Relaxed surfaces of Pt7Al (P4/mbm)

Miller indices refer to the conventional cell with roughly a = 5.5 Å, c = 15.8 Å. A slab's termination, or an adsorbate's site, needn't be the most stable one. Unless it was free, the lattice is the bulk crystal's, which may come from another functional.

A (102) slab (12 Al and 84 Pt atoms, net moment 4 μB), relaxed in r2SCAN:
96
Lattice="5.5164 0 0 0 19.2913 0 0 0 26.1019" pbc="T T F"
Pt 5.514 4.842 7.348
Pt 4.532 17.165 7.265
Pt 1.384 2.447 7.386
Pt 4.162 2.421 7.395
Pt 2.758 4.899 7.404
Pt 1.349 7.269 7.364
Pt 4.145 7.266 7.373
Pt 5.5 9.625 7.378
Pt 1.344 12.053 7.402
Pt 4.127 12.071 7.412
Pt 2.76 19.253 7.41
Al 0.067 0.159 7.451
Pt 2.742 9.674 7.45
Al 2.665 14.288 7.453
Pt 5.487 14.454 7.462
Pt 1.758 16.69 7.639
Pt 3.777 15.526 9.373
Al 5.493 12.8 9.492
Pt 1.389 0.835 9.626
Pt 4.16 0.819 9.622
Pt 0.044 17.671 9.65
Pt 0.008 3.334 9.68
Pt 2.769 3.267 9.668
Pt 1.382 5.726 9.672
Pt 4.145 5.723 9.675
Pt 2.754 8.087 9.688
Pt 5.516 8.171 9.737
Pt 2.751 12.938 9.711
Al 2.785 17.872 9.653
Pt 1.356 10.576 9.761
Pt 4.126 10.559 9.77
Pt 1.055 15.104 9.92
Pt 4.496 13.947 11.589
Pt 2.765 16.093 11.848
Pt 1.404 18.509 11.837
Pt 4.147 18.505 11.847
Pt 0.005 1.659 11.887
Pt 2.764 1.73 11.948
Pt 1.375 4.138 11.923
Pt 4.145 4.134 11.928
Pt 0.002 6.535 11.931
Al 2.758 11.249 11.864
Al 0.002 16.258 11.946
Pt 2.763 6.607 11.984
Pt 1.382 9.038 12.021
Pt 4.152 9.032 12.035
Pt 5.513 11.434 12.006
Pt 1.742 13.56 12.199
Pt 3.775 12.404 13.903
Pt 2.753 0.065 14.118
Pt 0.003 14.529 14.096
Pt 1.365 16.931 14.067
Pt 4.134 16.925 14.081
Pt 5.515 0.137 14.171
Pt 1.372 2.538 14.173
Pt 4.141 2.533 14.179
Pt 2.753 4.942 14.154
Pt 5.511 5.013 14.215
Al 5.515 9.705 14.156
Al 2.759 14.715 14.238
Pt 1.369 7.459 14.255
Pt 4.113 7.454 14.265
Pt 2.752 9.87 14.254
Pt 1.02 12.016 14.513
Pt 4.462 10.86 16.182
Pt 1.39 15.404 16.332
Pt 4.161 15.387 16.34
Pt 1.371 0.949 16.427
Pt 4.134 0.946 16.43
Pt 5.508 3.338 16.422
Pt 2.748 3.405 16.434
Al 2.732 8.091 16.448
Pt 2.765 13.025 16.391
Pt 0.001 17.792 16.365
Pt 2.762 17.877 16.414
Pt 4.127 5.837 16.476
Pt 1.356 5.853 16.48
Pt 5.472 8.292 16.452
Al 0.024 13.164 16.61
Pt 1.739 10.438 16.729
Pt 3.758 9.274 18.463
Pt 0.029 11.509 18.64
Al 2.852 11.675 18.649
Pt 2.759 1.773 18.698
Pt 4.132 4.225 18.716
Pt 1.354 4.251 18.707
Al 5.449 6.513 18.651
Pt 2.756 6.71 18.692
Pt 1.389 13.892 18.69
Pt 4.173 13.91 18.7
Pt 0.016 16.338 18.724
Pt 2.775 16.289 18.652
Pt 1.371 18.697 18.729
Pt 4.168 18.694 18.737
Pt 0.003 1.83 18.754
Pt 0.985 8.798 18.837

A (101) slab (8 Al and 56 Pt atoms), relaxed in r2SCAN:
64
Lattice="5.5164 0 0 0 16.759 0 0 0 24.5946" pbc="T T F"
Pt 1.461 9.557 7.31
Pt 4.192 9.555 7.304
Pt 2.837 7.293 7.846
Pt 0.075 7.3 7.891
Pt 2.865 15.617 7.942
Al 0.276 15.633 7.952
Pt 4.504 13.526 8.138
Pt 1.478 5.083 8.41
Pt 4.204 5.079 8.409
Pt 1.712 13.327 8.65
Al 2.826 11.056 8.844
Pt 2.854 2.821 8.951
Pt 0.09 2.874 8.977
Pt 0.043 11.213 9.03
Pt 4.284 0.527 9.405
Pt 1.461 0.554 9.474
Pt 1.409 8.953 9.889
Pt 4.155 8.969 9.899
Pt 5.475 14.844 10.318
Al 2.758 15.008 10.343
Pt 0.03 6.569 10.491
Pt 2.795 6.642 10.522
Pt 3.767 12.631 10.626
Pt 1.416 4.283 11.028
Pt 4.174 4.283 11.032
Pt 1.033 12.515 11.31
Pt 0.03 1.889 11.526
Pt 2.796 1.958 11.531
Al 5.495 10.254 11.623
Pt 2.716 10.415 11.79
Pt 1.389 16.296 12.106
Pt 4.141 16.327 12.13
Pt 1.375 8.112 12.465
Pt 4.128 8.143 12.488
Pt 2.8 14.024 12.804
Al 0.021 14.185 12.972
Pt 2.72 5.722 13.063
Pt 5.486 5.792 13.068
Pt 4.483 11.924 13.284
Pt 1.342 3.397 13.562
Pt 4.101 3.397 13.567
Pt 1.749 11.808 13.968
Pt 2.721 1.038 14.072
Pt 5.486 1.111 14.104
Al 2.759 9.431 14.252
Pt 0.041 9.595 14.276
Pt 1.362 15.47 14.696
Pt 4.107 15.486 14.706
Pt 4.055 7.126 15.121
Pt 1.232 7.153 15.189
Pt 5.426 4.806 15.617
Pt 2.662 4.859 15.644
Pt 5.473 13.226 15.565
Al 2.69 13.383 15.75
Pt 3.804 11.112 15.944
Pt 1.312 2.601 16.185
Pt 4.038 2.597 16.184
Pt 1.013 10.913 16.457
Al 5.24 8.806 16.643
Pt 2.679 0.387 16.748
Pt 5.442 0.38 16.704
Pt 2.652 8.822 16.653
Pt 1.325 14.884 17.291
Pt 4.056 14.882 17.284

A (103) slab (12 Al and 84 Pt atoms, net moment 3.9 μB), relaxed in r2SCAN:
96
Lattice="5.5164 0 0 0 22.8978 0 0 0 25.5312" pbc="T T F"
Pt 1.35 7.477 7.317
Pt 4.137 7.547 7.327
Al 2.666 9.593 7.636
Pt 2.781 21.218 7.649
Pt 0.009 9.799 7.666
Pt 0.018 21.23 7.668
Pt 1.419 0.615 7.987
Pt 4.148 0.615 7.992
Pt 4.452 12.268 7.96
Pt 1.727 11.865 8.215
Pt 2.78 2.857 8.428
Pt 0.022 2.876 8.5
Pt 2.788 14.334 8.481
Al 0.096 14.409 8.55
Pt 1.404 5.188 8.875
Pt 4.135 5.194 8.874
Pt 4.187 16.645 8.876
Pt 1.396 16.665 8.859
Pt 0.022 18.981 9.156
Pt 2.782 19.024 9.241
Al 0.03 7.416 9.436
Pt 2.793 7.525 9.618
Pt 3.771 10.23 9.78
Pt 1.386 21.326 9.966
Pt 4.148 21.325 9.973
Pt 1.065 9.659 10.177
Pt 0.006 0.805 10.41
Pt 0.05 12.252 10.391
Al 2.786 12.469 10.429
Pt 2.763 0.878 10.473
Pt 4.169 14.649 10.831
Pt 1.388 14.67 10.833
Pt 1.4 3.276 10.915
Pt 4.16 3.264 10.918
Al 2.771 5.461 11.163
Pt 5.509 5.615 11.343
Pt 2.774 17.034 11.264
Pt 0.015 17.098 11.271
Pt 4.504 8.209 11.615
Pt 4.147 19.348 11.813
Pt 1.385 19.353 11.806
Pt 1.715 7.659 12.094
Pt 2.741 10.218 12.284
Pt 2.754 21.705 12.278
Pt 5.514 21.751 12.337
Al 0.005 10.411 12.4
Pt 1.411 12.621 12.683
Pt 4.144 12.607 12.691
Pt 1.372 1.293 12.84
Pt 4.106 1.279 12.848
Al 5.511 3.489 13.131
Pt 2.775 3.682 13.248
Pt 0.003 15.047 13.194
Pt 2.763 15.093 13.253
Pt 3.802 6.241 13.437
Pt 1.369 17.45 13.719
Pt 4.132 17.444 13.725
Pt 1.012 5.691 13.916
Pt 0.008 8.285 14.188
Pt 5.501 19.699 14.26
Pt 2.743 19.763 14.267
Al 2.746 8.439 14.369
Pt 1.356 10.636 14.614
Pt 4.117 10.624 14.616
Pt 1.348 22.148 14.7
Pt 4.129 22.128 14.699
Al 2.73 1.431 15.102
Pt 5.466 1.648 15.14
Pt 2.753 13.022 15.058
Pt 5.51 13.095 15.122
Pt 4.451 4.241 15.354
Pt 1.369 15.473 15.558
Pt 4.131 15.471 15.565
Pt 1.745 3.67 15.751
Pt 2.724 6.375 15.913
Al 5.486 6.485 16.095
Pt 2.735 17.774 16.29
Pt 5.495 17.817 16.375
Pt 1.382 8.706 16.657
Pt 4.112 8.712 16.656
Pt 4.12 20.133 16.672
Pt 1.329 20.152 16.655
Pt 5.494 11.024 17.031
Al 5.421 22.389 16.981
Pt 2.736 11.043 17.103
Pt 2.728 22.464 17.051
Pt 3.79 2.035 17.317
Pt 1.368 13.285 17.539
Pt 4.098 13.285 17.544
Pt 1.064 1.632 17.571
Pt 5.508 4.101 17.865
Al 2.85 4.307 17.896
Pt 2.735 15.579 17.883
Pt 5.499 15.568 17.863
Pt 1.38 6.353 18.205
Pt 4.167 6.423 18.214

A (001) slab (4 Al and 28 Pt atoms, net moment 2.9 μB), relaxed in r2SCAN with the first 12 atoms held:
32
Lattice="5.5164 0 0 0 5.5164 0 0 0 28.0456" pbc="T T F"
Pt 2.758 0 11.116
Pt 0 2.758 11.116
Pt 0 0 11.22
Pt 2.758 2.758 11.22
Pt 1.368 1.39 13.219
Pt 4.126 1.368 13.219
Pt 1.39 4.148 13.219
Pt 4.148 4.126 13.219
Al 2.758 0 14.982
Al 0 2.758 14.982
Pt 0 0 15.182
Pt 2.758 2.758 15.182
Pt 0 0 7.211
Pt 2.758 0 7.235
Pt 0 2.758 7.235
Pt 2.758 2.758 7.211
Pt 1.378 1.381 9.165
Pt 4.136 1.378 9.165
Pt 1.381 4.139 9.165
Pt 4.139 4.136 9.165
Pt 1.742 1.016 17.08
Pt 4.5 1.742 17.08
Pt 1.016 3.774 17.08
Pt 3.774 4.5 17.08
Pt 0 0 18.957
Pt 2.758 2.758 18.957
Al 2.758 0 19.211
Al 0 2.758 19.211
Pt 1.367 1.391 20.876
Pt 4.126 1.367 20.876
Pt 1.391 4.149 20.876
Pt 4.149 4.126 20.876
